Relaxed structures from a DFT study of a Si dangling bond (backed by one Ge, one O and one Si) near the interface of HfO2/SiO2 on Si0.5Ge0.5(001) strained to Si

They can include metastable forms and reference structures, such as a clean host or a free molecule. Learned potentials proposed many of the starting structures, and made any amorphous part.

A periodic cell (Ge80H7Hf66O260Si164, net moment 1 μB), relaxed in HSE06:
577
Lattice="10.8885 10.8885 0 -10.8885 10.8885 0 1.0953 -0.3708 38.3968" pbc="T T T"
O -8.037 13.612 0.021
O 2.847 13.618 0.02
O -2.567 8.103 0.073
O -2.562 18.988 0.071
Si -1.425 20.142 0.15
Si 1.972 7.046 0.249
Si -1.426 9.254 0.151
Si -6.855 9.427 0.239
Si 4.047 9.444 0.241
Si -6.858 14.728 0.173
Si 4.03 14.73 0.172
Si 1.97 17.933 0.245
Si 1.6 1.717 0.279
Si 1.597 12.611 0.277
Si -3.672 6.953 0.355
Si -3.413 12.678 0.445
Si 7.474 12.677 0.444
Si -3.669 17.839 0.355
Si -1.781 3.598 0.454
Si -1.781 14.488 0.455
Si 0.205 8.094 1.448
Si 0.207 18.983 1.448
Ge -5.286 8.214 1.536
Ge 5.608 8.208 1.538
Si -8.056 10.966 1.51
Si 2.824 10.975 1.512
Si 3.015 5.468 1.58
Si -2.42 10.912 1.578
Si 8.469 10.911 1.577
Si -5.246 13.624 1.559
Si 5.641 13.624 1.556
Si 3.016 16.359 1.58
Ge 0.069 2.782 1.677
Si -2.581 5.394 1.694
Ge 0.068 13.673 1.678
Si -2.58 16.282 1.695
Si -1.127 6.776 2.939
Ge -9.351 9.504 2.892
Ge 1.533 9.503 2.893
Si -6.638 12.256 2.918
Si 4.25 12.257 2.917
Si -1.125 17.665 2.938
Ge 1.542 4.181 2.984
Ge -6.58 6.829 3.026
Ge 4.307 6.822 3.029
Ge -3.88 9.586 2.954
Ge 7.011 9.587 2.953
Ge 1.544 15.072 2.984
Ge -1.143 1.305 3.108
Ge -3.968 4.079 3.072
Ge -1.143 12.194 3.109
Ge -3.967 14.967 3.074
Si -2.505 8.152 4.302
Si 5.578 10.903 4.348
Si -7.977 13.618 4.312
Si 2.911 13.619 4.312
Si -2.504 19.04 4.301
Si -2.536 2.724 4.421
Si 0.162 5.478 4.413
Si -7.971 8.212 4.364
Si 2.918 8.214 4.361
Si -5.31 10.903 4.351
Si -2.535 13.612 4.423
Si 0.162 16.367 4.414
Ge -5.265 5.477 4.497
Ge 5.624 5.473 4.502
Ge -10.636 10.827 4.453
Ge 0.25 10.828 4.457
Ge 1.607 1.394 5.81
Si -1.174 4.088 5.791
Ge 4.182 4.081 5.805
Ge 1.567 6.832 5.76
Ge -3.83 6.86 5.829
Ge 7.06 6.86 5.829
Si -6.621 9.543 5.776
Ge -1.219 9.493 5.794
Si 4.268 9.544 5.775
Ge 9.672 9.494 5.792
Ge -3.913 12.232 5.764
Ge 6.975 12.232 5.763
Ge 1.607 12.283 5.81
Si -1.174 14.976 5.792
Ge 4.183 14.973 5.802
Ge 1.567 17.72 5.762
Si 0.162 2.725 7.186
Si -2.498 5.436 7.204
Si 2.895 5.492 7.202
Si -5.279 8.192 7.191
Ge 0.183 8.154 7.215
Si 5.61 8.192 7.19
Si -7.938 10.895 7.2
Si -2.539 10.902 7.18
Si 2.95 10.896 7.199
Si 8.351 10.902 7.177
Ge -5.275 13.616 7.187
Si 0.163 13.614 7.187
Ge 5.614 13.618 7.184
Si -2.498 16.325 7.204
Si 2.896 16.381 7.203
Ge 0.183 19.043 7.215
Si -1.197 1.36 8.565
Ge -3.895 4.101 8.607
Ge 1.548 4.103 8.573
Si -6.618 6.812 8.58
Ge -1.194 6.801 8.648
Si 4.271 6.812 8.579
Ge -3.872 9.532 8.586
Ge 7.017 9.533 8.584
Ge -9.324 9.551 8.608
Ge 1.564 9.551 8.607
Si -1.196 12.249 8.565
Ge -6.625 12.266 8.635
Ge 4.264 12.267 8.633
Ge -3.895 14.99 8.607
Ge 1.548 14.991 8.573
Ge -1.195 17.689 8.648
Si 2.94 2.806 9.996
Si 5.591 5.453 9.991
Si -7.94 8.168 9.98
Si -2.535 8.195 10.035
Si 2.948 8.168 9.979
Si 8.353 8.195 10.035
Ge -5.212 10.91 10.038
Si 0.111 10.873 9.961
Ge 5.677 10.911 10.036
Si 10.999 10.873 9.961
Si -2.544 13.58 9.978
Si 8.344 13.58 9.978
Si 2.94 13.694 9.996
Si 5.592 16.341 9.991
Ge 0.191 5.434 10.059
Ge 0.191 16.322 10.059
Ge 1.544 1.366 11.234
Ge 1.545 12.254 11.234
Ge -1.265 4.069 11.411
Si 4.294 4.118 11.442
Ge -3.92 6.805 11.385
Ge 1.591 6.85 11.429
Ge 6.968 6.805 11.384
Ge -6.588 9.514 11.411
Si -1.207 9.545 11.437
Ge 4.301 9.514 11.409
Si 9.682 9.545 11.437
Ge -1.265 14.957 11.411
Si 4.294 15.006 11.442
Ge 1.591 17.738 11.43
Ge -3.854 12.273 11.504
Ge 7.035 12.273 11.504
Si -7.967 10.973 12.644
Si 2.922 10.973 12.643
Ge 0.159 2.635 12.701
Ge 0.159 13.523 12.701
Si -2.593 5.468 12.816
Si 2.976 5.51 12.825
Si 0.16 8.19 12.797
Si -2.593 16.357 12.816
Si 2.977 16.398 12.825
Si 0.16 19.079 12.797
Ge -5.217 8.169 12.908
Ge 5.672 8.17 12.908
Si -2.548 10.832 12.918
Si 8.34 10.832 12.918
Si -5.272 13.639 12.872
Si 5.617 13.639 12.872
Ge 1.55 4.073 14.011
Ge -9.278 9.605 14.033
Ge 1.611 9.605 14.032
Ge 1.55 14.961 14.011
Si -6.649 12.206 14.146
Si 4.24 12.206 14.146
Si -1.201 6.823 14.154
Si -1.201 17.712 14.154
Ge -1.14 12.172 14.254
Ge 9.749 12.172 14.254
Ge -3.93 15.013 14.305
Ge 6.958 15.013 14.305
Ge 4.207 6.885 14.379
Ge 4.207 17.773 14.379
Ge -3.857 9.515 14.473
Ge 7.032 9.515 14.473
Si 0 5.221 15.334
Si 0 16.11 15.334
Si 2.636 2.509 15.371
Si 2.636 13.398 15.371
Si 0.551 0.192 15.515
Si -2.192 2.981 15.484
Si -7.624 8.798 15.521
Si 3.265 8.798 15.521
Si -5.832 10.448 15.499
Si 5.057 10.448 15.499
Si 0.551 11.081 15.515
Si -2.192 13.869 15.484
Si -5.04 5.774 15.655
Si 5.848 5.775 15.655
Si -2.626 7.827 15.77
Si 8.262 7.827 15.77
O 1.565 1.403 15.915
O -1.083 4.113 15.93
O 1.566 12.291 15.915
O -1.083 15.001 15.93
O -3.825 6.772 16.084
O 7.063 6.773 16.084
H 0.746 5.868 16.434
H 0.746 16.757 16.434
O 3.092 3.297 16.716
O 3.092 14.186 16.716
O -2.73 13.114 16.824
O 8.159 13.114 16.824
O 0.333 10.275 16.925
H -5.587 10.924 16.89
H 5.302 10.924 16.89
O 0.333 21.164 16.925
O 2.51 8.691 17
O 2.51 19.579 17.001
O 5.142 5.409 17.07
O 5.142 16.297 17.071
O -1.929 8.062 17.246
O -1.929 18.951 17.246
Si 1.31 9.374 17.873
Si 1.31 20.263 17.873
Si 2.61 3.37 18.26
O -0.819 5.911 18.327
Si -3.009 13.615 18.334
Si 7.879 13.614 18.334
Si 2.611 14.259 18.26
O -4.397 14.44 18.263
O 6.491 14.44 18.264
O -0.819 16.8 18.326
O 1.093 3.979 18.373
O 1.093 14.868 18.373
Si 5.327 4.647 18.47
Si -1.064 7.499 18.509
O 0.37 8.243 18.539
Si 5.327 15.535 18.47
Si -1.065 18.388 18.509
O 0.369 19.131 18.539
O -1.636 3.475 18.8
O -1.636 14.363 18.8
O -8.204 12.78 18.879
O 2.684 12.78 18.879
O 3.836 4.198 18.952
Si -0.355 4.487 18.963
O -8.897 10.253 19.045
O 1.991 10.253 19.045
O 3.837 15.087 18.952
Si -0.355 15.376 18.963
O -3.392 12.385 19.282
O 7.497 12.385 19.282
O -4.945 5.579 19.639
O 5.943 5.579 19.639
O -1.843 7.756 19.939
Si -8.799 11.654 19.854
Si 2.09 11.654 19.854
O -1.843 18.644 19.939
O 0.588 1.276 20.222
O 0.588 12.165 20.222
O -4.196 10.08 20.299
O 6.692 10.08 20.299
O -0.137 4.712 20.535
O -0.137 15.6 20.535
Si -3.329 11.438 20.575
Si 7.559 11.438 20.575
O -1.736 11.15 20.773
O 9.152 11.15 20.773
Si -4.484 5.192 21.144
Si -4.484 16.081 21.144
O -7.928 11.499 21.197
O 2.961 11.498 21.196
Si -0.476 1.037 21.385
O -3.041 4.539 21.409
Si -0.476 11.925 21.385
O -3.041 15.428 21.409
Si -1.661 7.992 21.537
Si -1.661 18.881 21.537
Hf -4.863 8.804 21.625
Hf 6.025 8.804 21.625
O -4.486 6.666 21.841
O 6.402 6.666 21.841
O -5.584 15.053 21.779
O 5.304 15.053 21.779
O -0.497 8.946 21.928
O -0.497 19.834 21.928
O 3.28 5.772 22.001
O -3.792 12.103 21.962
O 7.097 12.103 21.962
O 3.28 16.661 22.001
Hf -1.147 4.471 22.148
Hf -1.147 15.359 22.148
O -0.833 2.419 22.228
O -6.708 8.241 22.208
O 4.181 8.241 22.208
O -0.833 13.307 22.228
O -1.546 6.579 22.383
O -3.004 8.565 22.357
O 7.884 8.565 22.357
O -1.547 17.467 22.383
O 2.874 3.164 22.511
Si 3.912 4.382 22.533
O 1.587 7.714 22.48
O 2.874 14.053 22.511
Si 3.912 15.271 22.532
O 1.587 18.603 22.479
O 0.174 0.283 22.665
Si 3.047 7.202 22.701
O 0.174 11.172 22.665
Si 3.047 18.09 22.701
O -5.444 10.267 22.905
O 5.445 10.267 22.905
Hf -7.726 11.938 23.111
Hf 3.162 11.938 23.111
O 0.414 4.815 23.475
Hf 0.725 9.243 23.453
O 0.414 15.704 23.475
Hf 0.725 20.132 23.453
O -8.268 9.971 23.609
O 2.62 9.971 23.608
Hf -3.28 6.646 23.653
Hf -3.28 17.534 23.653
Hf -4.283 11.748 23.853
Hf 6.606 11.748 23.853
O -5.97 12.837 23.904
O 4.919 12.838 23.903
O 1.606 12.718 24.05
O 1.607 1.829 24.05
O 3.866 4.616 24.185
O -4.39 5.023 24.155
O 3.866 15.505 24.185
O -4.39 15.911 24.156
Hf -0.428 1.552 24.281
O -2.007 4.878 24.27
Hf -0.428 12.441 24.28
O -2.458 12.884 24.331
O 8.431 12.883 24.331
O -2.007 15.766 24.27
O 3.379 7.225 24.373
O -4.978 7.622 24.374
O 5.91 7.622 24.375
O 3.379 18.114 24.373
Hf 1.868 3.84 24.505
Hf -6.417 9.206 24.454
Hf 4.472 9.206 24.454
Hf 1.868 14.729 24.505
O 0.601 7.838 24.986
O 0.601 18.727 24.986
Hf -0.436 6.042 25.058
O -2.13 7.451 25.109
O -0.223 10.621 25.063
O 10.666 10.621 25.063
Hf -0.436 16.931 25.057
O -2.13 18.34 25.109
O -4.642 10.167 25.223
O 6.246 10.167 25.222
Hf 5.071 5.932 25.32
Hf -3.362 14.508 25.344
Hf 7.526 14.508 25.343
Hf 5.071 16.821 25.32
O -7.151 11.232 25.393
O 3.738 11.232 25.393
O 0.141 3.076 25.588
O 0.141 13.965 25.587
O 1.403 5.495 25.783
O 1.403 16.383 25.783
O -4.287 12.577 25.856
O 6.601 12.577 25.856
Hf -6.323 13.089 26.037
Hf 4.565 13.089 26.037
O 2.74 3.015 26.22
O 2.74 13.903 26.219
Hf 2.184 7.327 26.338
O -5.276 14.908 26.261
O 5.613 14.908 26.26
Hf 2.184 18.215 26.337
O -7.152 8.785 26.353
O 3.736 8.786 26.353
O -4.161 6.278 26.657
O 6.727 6.278 26.657
O 3.782 6.039 26.837
O -2.252 9.775 26.849
O 8.637 9.775 26.848
O 3.782 16.927 26.836
O -1.073 6.006 26.933
O -1.074 16.894 26.933
Hf -2.558 7.589 27.11
Hf 8.331 7.589 27.109
Hf -0.333 10.436 27.116
Hf 10.556 10.435 27.117
Hf -4.035 10.652 27.083
Hf 6.854 10.652 27.083
O 1.485 0.781 27.184
O -2.874 3.763 27.238
O 1.309 9.129 27.2
Hf -7.841 10.48 27.239
Hf 3.047 10.48 27.238
O 1.485 11.67 27.184
O -2.874 14.651 27.238
O 1.309 20.017 27.2
O -0.93 1.464 27.37
O -0.931 12.352 27.37
Hf 0.965 2.719 27.488
Hf 0.964 13.607 27.487
O -6.168 11.794 27.674
O 4.72 11.794 27.674
O -4.354 8.83 27.889
O 6.535 8.83 27.888
Hf -4.349 4.926 28.224
Hf -4.349 15.814 28.225
O -0.885 7.941 28.349
O -0.885 18.829 28.348
O 1.969 6.908 28.394
O 1.97 17.797 28.394
O -0.474 3.921 28.529
O -3.599 12.036 28.51
O 7.289 12.036 28.509
O -0.474 14.81 28.529
O 2.271 3.793 28.646
O 2.27 14.681 28.645
Hf -1.987 13.394 28.708
Hf 8.902 13.394 28.707
Hf 3.406 5.477 28.819
O -5.951 14.574 28.795
O 4.938 14.575 28.794
Hf 3.406 16.365 28.819
O -2.834 6.181 28.873
O -2.835 17.07 28.873
Hf -0.903 5.865 29.075
Hf -0.903 16.753 29.074
O -5.642 6.403 29.172
O 5.246 6.403 29.172
O -8.089 9.724 29.201
O 2.799 9.725 29.2
O -0.237 10.335 29.196
O 10.652 10.334 29.196
Hf 0.86 8.517 29.305
Hf 0.86 19.405 29.304
Hf -5.263 12.778 29.531
Hf 5.626 12.778 29.53
O 0.952 1.874 29.685
Hf -5.088 8.339 29.718
Hf 5.8 8.34 29.717
O 0.951 12.763 29.685
O -3.562 14.36 29.738
O 7.327 14.361 29.737
O -5.453 10.49 29.975
O 5.435 10.491 29.974
O -7.127 12.403 30.225
O 3.761 12.403 30.224
O 0.205 6.942 30.439
O 0.205 17.83 30.439
Hf 2.387 2.977 30.528
Hf 2.387 13.865 30.528
O -1.592 12.764 30.595
O 9.298 12.764 30.594
O 2.927 5.112 30.702
O -3.479 8.218 30.704
O 7.409 8.218 30.703
O 2.926 16 30.702
Hf -7.248 10.372 30.848
Hf 3.641 10.373 30.847
Hf 0.034 11.379 30.909
Hf 10.923 11.379 30.909
O -1.316 4.651 31.084
O -1.317 15.54 31.083
O -6.444 8.487 31.221
O 4.444 8.488 31.22
O 0.929 9.362 31.212
O 0.93 20.25 31.212
O -5.005 13.391 31.573
O 5.883 13.391 31.572
Hf -2.93 14.132 31.727
Hf 7.959 14.132 31.727
O 1.977 0.849 31.926
O 1.977 11.739 31.925
O 1.097 3.691 31.987
O 1.096 14.58 31.986
Si -0.273 4.496 32.296
Si -3.142 8.41 32.269
Si 7.746 8.41 32.268
Si -0.274 15.384 32.294
O 3.541 3.392 32.389
O -3.78 4.924 32.42
O 3.54 14.28 32.387
O -3.781 15.812 32.42
O -1.684 7.848 32.526
Hf 0.304 7.867 32.472
O -1.685 18.736 32.525
Hf 0.304 18.756 32.472
O 2.431 7.218 32.586
O -3.39 9.954 32.649
O 7.499 9.954 32.647
O -0.978 10.989 32.603
O 9.911 10.989 32.602
O 2.431 18.106 32.587
Hf 2.548 5.192 32.784
Si -6.029 13.492 32.842
Si 4.859 13.492 32.841
Hf 2.547 16.08 32.783
O 0.385 5.813 32.941
O 0.384 16.701 32.94
O -7.64 9.844 33.022
O 3.247 9.844 33.02
O -3.044 12.596 32.958
O 7.845 12.596 32.956
O -4.347 7.592 33.086
O 6.541 7.593 33.084
O -6.607 12.012 33.206
O 4.281 12.012 33.204
O 4.767 5.957 33.273
Hf -6.797 7.956 33.286
Hf 4.093 7.958 33.284
Si -2.446 11.138 33.252
Si 8.443 11.138 33.251
Si -8.114 11.364 33.315
Si 2.774 11.365 33.314
O 4.767 16.845 33.273
O -1.074 3.578 33.402
Si -4.475 5.943 33.425
Si 6.414 5.944 33.425
O -1.075 14.466 33.4
O -5.436 14.202 34.184
O 5.453 14.201 34.183
O 0.324 8.71 34.268
O 0.323 19.6 34.267
O 1.949 0.779 34.63
O 1.949 11.668 34.629
O 2.477 5.215 34.743
O 2.474 16.1 34.742
O -3.669 5.846 34.84
O -3.67 16.736 34.84
O -2.594 10.956 34.874
O 8.295 10.956 34.873
Si -0.869 3.424 35.062
O 3.456 7.628 35.141
Si -0.869 14.314 35.061
O 3.454 18.51 35.143
O 0.651 2.87 35.419
O 0.651 13.759 35.417
O -1.22 4.903 35.592
O -1.593 7.453 35.587
O -2.065 13.389 35.587
O 8.823 13.388 35.586
O -1.22 15.793 35.59
O -1.595 18.342 35.586
O 3.512 2.524 35.664
Si -0.101 8.132 35.702
O 3.512 13.412 35.663
Si -5.753 13.674 35.709
Si 5.136 13.673 35.709
Si -0.102 19.02 35.701
Si 1.985 1.937 35.772
Si -2.366 6.048 35.799
Si 2.483 6.465 35.762
O -4.663 12.453 35.831
O 6.225 12.453 35.83
Si 1.985 12.827 35.77
Si -2.366 16.937 35.798
Si 2.48 17.348 35.763
Si -3.053 12.129 35.883
Si 7.835 12.127 35.883
O 0.978 6.985 36.058
O 0.975 17.872 36.054
O -0.049 9.201 36.955
O -5.424 14.66 36.968
O 5.465 14.66 36.966
O -0.048 20.089 36.955
O 1.906 1.222 37.221
O 2.91 5.9 37.226
O 1.903 12.113 37.221
O 2.897 16.778 37.227
O -2.975 5.954 37.299
O -2.973 16.84 37.299
H -5.164 9.609 37.391
O -2.739 11.673 37.388
O 8.152 11.672 37.387
H -0.224 3.651 37.516
H -0.224 14.54 37.516
O -6.881 7.94 38.227
O 4.009 7.954 38.253
